Relaxed structures: Fm-3m NaF(100) on R-3m Ba3As2O8(01-12)

9 cells of NaF(100) on 2 of Ba3As2O8(01-12), with [02-1] along [20-2-1]; the film is strained by +1.2% and −4.6% in the plane and +0.8% along its normal. The learned potential PET-MAD placed the film on the substrate, for up to three pairs of terminations. DFT then relaxed up to 6 Å on each side of the interface, with the rest of the substrate held and the rest of the film rigid, and the same atoms of each slab alone.

The interface (16 As, 24 Ba, 72 F, 72 Na and 64 O atoms), relaxed in r2SCAN+rVV10:
248
Lattice="5.7519 7.8091 0 -5.7519 7.8091 0 0 0 50.4" pbc="T T F"
O -0.003 6.041 7.166
O -0.003 13.851 7.166
Ba -2.878 5.348 7.685
Ba 2.874 5.348 7.685
O -0.009 1.013 7.948
O -0.009 8.822 7.948
As -0.004 7.21 8.384
As -0.004 15.02 8.384
O -1.448 3.78 9.249
O 1.447 3.78 9.248
O -1.448 11.589 9.249
O 1.447 11.589 9.248
O -4.345 6.942 9.361
O -1.409 6.939 9.366
O 1.406 6.942 9.361
O 4.342 6.939 9.366
Ba -2.874 9.29 9.406
Ba 2.878 9.29 9.406
As 0 3.589 10.117
As 0 11.398 10.117
O 0.002 2.083 10.892
O 0.002 9.892 10.892
Ba -2.875 5.319 11.232
Ba 2.877 5.319 11.232
O -0.002 4.791 11.335
O -0.002 12.6 11.335
O -2.876 8.066 11.781
O 2.876 8.066 11.781
Ba 0.001 7.519 11.913
Ba 0.001 15.328 11.913
O -2.875 10.781 12.272
O 2.877 10.781 12.272
As -2.876 9.261 12.993
As 2.876 9.261 12.993
O -4.264 5.877 13.698
O -1.488 5.877 13.698
O 1.488 5.877 13.698
O 4.264 5.877 13.698
Ba 0 3.573 13.831
Ba 0 11.382 13.831
O -4.264 9.078 13.965
O -1.488 9.078 13.965
O 1.488 9.078 13.965
O 4.264 9.078 13.965
As -2.876 5.693 14.67
As 2.876 5.693 14.67
O -2.876 4.159 15.39
O 2.876 4.159 15.39
Ba 0 7.438 15.684
Ba 0 15.247 15.684
O -2.876 6.899 15.874
O 2.876 6.899 15.874
O 0 2.364 16.297
O 0 10.173 16.297
Ba -2.876 9.634 16.487
Ba 2.876 9.634 16.487
O 0 5.104 16.781
O 0 12.913 16.781
As 0 3.571 17.502
As 0 11.38 17.502
O -4.364 7.995 18.206
O -1.388 7.995 18.206
O 1.388 7.995 18.206
O 4.364 7.995 18.206
Ba -2.876 5.691 18.34
Ba 2.876 5.691 18.34
O -1.388 3.387 18.473
O 1.388 3.387 18.473
O -1.388 11.196 18.473
O 1.388 11.196 18.473
As 0 0.002 19.178
As 0 7.811 19.178
O 0.008 6.283 19.88
O 0.007 14.096 19.885
Ba -2.877 9.544 20.247
Ba 2.866 9.55 20.212
O -0.013 1.192 20.392
O 0.019 9.006 20.378
O -2.908 4.505 20.848
O 2.811 4.452 20.805
Ba -0.022 3.949 20.927
Ba 0.024 11.757 20.953
O -2.768 7.217 21.299
O 2.907 7.173 21.256
As 2.874 5.656 22.005
As -2.836 5.711 22.057
O -1.44 10.172 22.64
O -1.444 2.401 22.796
Ba 0.007 7.789 22.77
Ba 5.571 7.756 22.829
O 1.508 10.134 22.76
O -1.397 5.475 22.912
O 1.453 5.493 22.909
O -1.44 13.251 22.866
O -4.183 9.799 22.958
O 1.514 13.415 23.005
As 2.899 9.915 23.73
As -2.678 9.829 23.769
O 2.984 8.302 24.193
Ba 0.128 3.963 24.49
O -2.196 8.36 24.458
Ba 0.025 11.867 24.566
O -2.776 11.096 24.868
O 2.794 11.005 25.01
Na -3.251 6.689 25.813
F 0.029 14.712 25.781
F -1.003 5.93 26.319
Na 3.395 7.547 26.275
Na -1.01 8.352 26.76
F -0.478 10.698 26.932
F 0.616 3.541 27.013
F 1.22 7.968 27.009
Na 1.767 10.108 27.022
Na 0.389 1.211 27.102
Na -1.822 3.974 27.052
F 3.261 5.437 27.15
Na -2.809 10.939 27.065
F 1.796 12.541 27.082
Na 1.06 5.801 27.18
F -3.21 8.645 27.176
F 3.999 9.518 27.188
Na -0.31 13.072 27.347
F -1.586 4.06 29.328
Na 1.364 7.961 29.312
F -0.894 8.37 29.296
F 1.661 10.151 29.343
Na -0.576 10.547 29.32
F 0.38 1.404 29.404
Na 0.651 3.578 29.357
Na 3.195 5.363 29.43
F 0.937 5.774 29.393
Na -1.31 6.236 29.426
Na -3.13 8.775 29.381
Na 3.891 9.644 29.397
F -2.834 10.982 29.358
Na 1.933 12.334 29.384
F 3.607 7.485 29.502
F -0.308 12.756 29.483
F -3.514 6.648 29.57
Na 0.056 14.906 29.65
Na 0.368 1.452 31.734
F 0.672 3.615 31.687
Na -1.566 4.048 31.695
F 3.221 5.341 31.733
Na 0.989 5.786 31.708
F -1.236 6.215 31.722
F 1.31 7.955 31.691
Na -0.914 8.385 31.679
F -3.149 8.822 31.721
F 3.881 9.691 31.713
Na 1.638 10.119 31.685
F -0.599 10.546 31.683
Na -2.835 10.983 31.689
F 1.954 12.281 31.726
Na -3.469 6.646 31.78
Na 3.535 7.519 31.75
Na -0.287 12.71 31.753
F 0.032 14.895 31.818
F 0.357 1.443 34.028
Na 0.676 3.612 34.028
F -1.56 4.046 34.028
Na 3.233 5.348 34.028
F 0.996 5.782 34.028
Na -1.241 6.215 34.028
F -3.478 6.649 34.028
F 3.552 7.517 34.028
Na 1.315 7.951 34.028
F -0.921 8.385 34.028
Na -3.158 8.819 34.028
Na 3.872 9.686 34.028
F 1.635 10.12 34.028
Na -0.602 10.554 34.028
F -2.839 10.988 34.028
Na 1.955 12.289 34.028
F -0.282 12.723 34.028
Na 0.037 14.892 34.028
Na 0.357 1.443 36.319
F 0.676 3.612 36.319
Na -1.56 4.046 36.319
F 3.233 5.348 36.319
Na 0.996 5.782 36.319
F -1.241 6.215 36.319
Na -3.478 6.649 36.319
Na 3.552 7.517 36.319
F 1.315 7.951 36.319
Na -0.921 8.385 36.319
F -3.158 8.819 36.319
F 3.872 9.686 36.319
Na 1.635 10.12 36.319
F -0.602 10.554 36.319
Na -2.839 10.988 36.319
F 1.955 12.289 36.319
Na -0.282 12.723 36.319
F 0.037 14.892 36.319
F 0.357 1.443 38.61
Na 0.676 3.612 38.61
F -1.56 4.046 38.61
Na 3.233 5.348 38.61
F 0.996 5.782 38.61
Na -1.241 6.215 38.61
F -3.478 6.649 38.61
F 3.552 7.517 38.61
Na 1.315 7.951 38.61
F -0.921 8.385 38.61
Na -3.158 8.819 38.61
Na 3.872 9.686 38.61
F 1.635 10.12 38.61
Na -0.602 10.554 38.61
F -2.839 10.988 38.61
Na 1.955 12.289 38.61
F -0.282 12.723 38.61
Na 0.037 14.892 38.61
Na 0.364 1.446 40.917
F 0.683 3.617 40.91
Na -1.554 4.049 40.917
F 3.239 5.352 40.91
Na 1.003 5.785 40.917
F -1.234 6.22 40.91
Na -3.471 6.652 40.917
Na 3.559 7.52 40.917
F 1.322 7.955 40.91
Na -0.914 8.388 40.917
F -3.152 8.823 40.91
F 3.878 9.691 40.91
Na 1.642 10.123 40.917
F -0.595 10.558 40.91
Na -2.832 10.991 40.917
F 1.961 12.294 40.91
Na -0.275 12.726 40.917
F 0.044 14.897 40.91
F 0.358 1.442 43.241
Na 0.677 3.611 43.202
F -1.56 4.045 43.241
Na 3.233 5.346 43.202
F 0.997 5.781 43.241
Na -1.241 6.214 43.202
F -3.477 6.649 43.241
F 3.553 7.516 43.241
Na 1.316 7.949 43.202
F -0.921 8.384 43.241
Na -3.158 8.817 43.202
Na 3.872 9.684 43.202
F 1.636 10.119 43.241
Na -0.601 10.552 43.202
F -2.838 10.987 43.241
Na 1.955 12.287 43.202
F -0.281 12.722 43.241
Na 0.038 14.89 43.202

The strained slab of Fm-3m NaF(100) alone (72 F and 72 Na atoms), relaxed in r2SCAN+rVV10:
144
Lattice="5.7519 7.8091 0 -5.7519 7.8091 0 0 0 30.24" pbc="T T F"
Na 0.358 1.446 7.079
F 0.678 3.615 7.062
Na -1.558 4.049 7.078
F 3.234 5.35 7.063
Na 0.998 5.784 7.079
F -1.239 6.218 7.063
Na -3.476 6.652 7.079
Na 3.553 7.519 7.078
F 1.317 7.953 7.062
Na -0.92 8.387 7.079
F -3.157 8.821 7.063
F 3.874 9.689 7.062
Na 1.637 10.122 7.078
F -0.6 10.556 7.063
Na -2.836 10.99 7.078
F 1.956 12.291 7.063
Na -0.28 12.725 7.084
F 0.039 14.895 7.063
F 0.358 1.446 9.377
Na 0.678 3.615 9.373
F -1.559 4.049 9.377
Na 3.233 5.35 9.372
F 0.997 5.785 9.377
Na -1.24 6.218 9.372
F -3.476 6.652 9.377
F 3.553 7.52 9.376
Na 1.316 7.954 9.372
F -0.92 8.387 9.377
Na -3.157 8.821 9.372
Na 3.873 9.689 9.373
F 1.636 10.123 9.377
Na -0.6 10.556 9.374
F -2.837 10.991 9.377
Na 1.956 12.292 9.373
F -0.281 12.726 9.377
Na 0.038 14.895 9.372
Na 0.359 1.447 11.679
F 0.678 3.616 11.679
Na -1.558 4.05 11.68
F 3.235 5.352 11.679
Na 0.998 5.786 11.68
F -1.239 6.22 11.68
Na -3.475 6.653 11.68
Na 3.554 7.521 11.68
F 1.318 7.955 11.679
Na -0.919 8.389 11.68
F -3.156 8.823 11.68
F 3.874 9.69 11.68
Na 1.637 10.124 11.68
F -0.6 10.558 11.68
Na -2.837 10.991 11.68
F 1.957 12.293 11.679
Na -0.281 12.727 11.68
F 0.039 14.896 11.679
F 0.359 1.448 13.982
Na 0.679 3.617 13.982
F -1.558 4.051 13.982
Na 3.235 5.353 13.982
F 0.998 5.786 13.982
Na -1.239 6.22 13.982
F -3.475 6.654 13.982
F 3.555 7.522 13.982
Na 1.318 7.956 13.982
F -0.919 8.389 13.982
Na -3.156 8.823 13.982
Na 3.874 9.691 13.982
F 1.637 10.125 13.982
Na -0.599 10.559 13.982
F -2.836 10.992 13.982
Na 1.957 12.294 13.982
F -0.28 12.728 13.982
Na 0.04 14.897 13.982
Na 0.359 1.448 16.273
F 0.679 3.617 16.273
Na -1.558 4.051 16.273
F 3.235 5.353 16.273
Na 0.998 5.786 16.273
F -1.239 6.22 16.273
Na -3.475 6.654 16.273
Na 3.555 7.522 16.273
F 1.318 7.956 16.273
Na -0.919 8.389 16.273
F -3.156 8.823 16.273
F 3.874 9.691 16.273
Na 1.637 10.125 16.273
F -0.599 10.559 16.273
Na -2.836 10.992 16.273
F 1.957 12.294 16.273
Na -0.28 12.728 16.273
F 0.04 14.897 16.273
F 0.359 1.448 18.564
Na 0.679 3.617 18.564
F -1.558 4.051 18.564
Na 3.235 5.353 18.564
F 0.998 5.786 18.564
Na -1.239 6.22 18.564
F -3.475 6.654 18.564
F 3.555 7.522 18.564
Na 1.318 7.956 18.564
F -0.919 8.389 18.564
Na -3.156 8.823 18.564
Na 3.874 9.691 18.564
F 1.637 10.125 18.564
Na -0.599 10.559 18.564
F -2.836 10.992 18.564
Na 1.957 12.294 18.564
F -0.28 12.728 18.564
Na 0.04 14.897 18.564
Na 0.366 1.451 20.871
F 0.685 3.622 20.863
Na -1.551 4.054 20.871
F 3.242 5.357 20.863
Na 1.005 5.789 20.871
F -1.232 6.225 20.863
Na -3.468 6.657 20.871
Na 3.562 7.525 20.871
F 1.324 7.96 20.863
Na -0.912 8.393 20.871
F -3.149 8.828 20.863
F 3.881 9.695 20.863
Na 1.644 10.128 20.871
F -0.593 10.563 20.863
Na -2.829 10.995 20.871
F 1.963 12.299 20.863
Na -0.273 12.731 20.871
F 0.046 14.902 20.863
F 0.36 1.447 23.195
Na 0.679 3.615 23.156
F -1.557 4.05 23.195
Na 3.236 5.351 23.156
F 0.999 5.785 23.195
Na -1.238 6.218 23.156
F -3.475 6.653 23.195
F 3.555 7.521 23.195
Na 1.318 7.954 23.156
F -0.918 8.389 23.195
Na -3.156 8.821 23.156
Na 3.875 9.689 23.156
F 1.638 10.124 23.195
Na -0.599 10.557 23.156
F -2.836 10.992 23.195
Na 1.957 12.292 23.156
F -0.279 12.727 23.195
Na 0.04 14.895 23.156
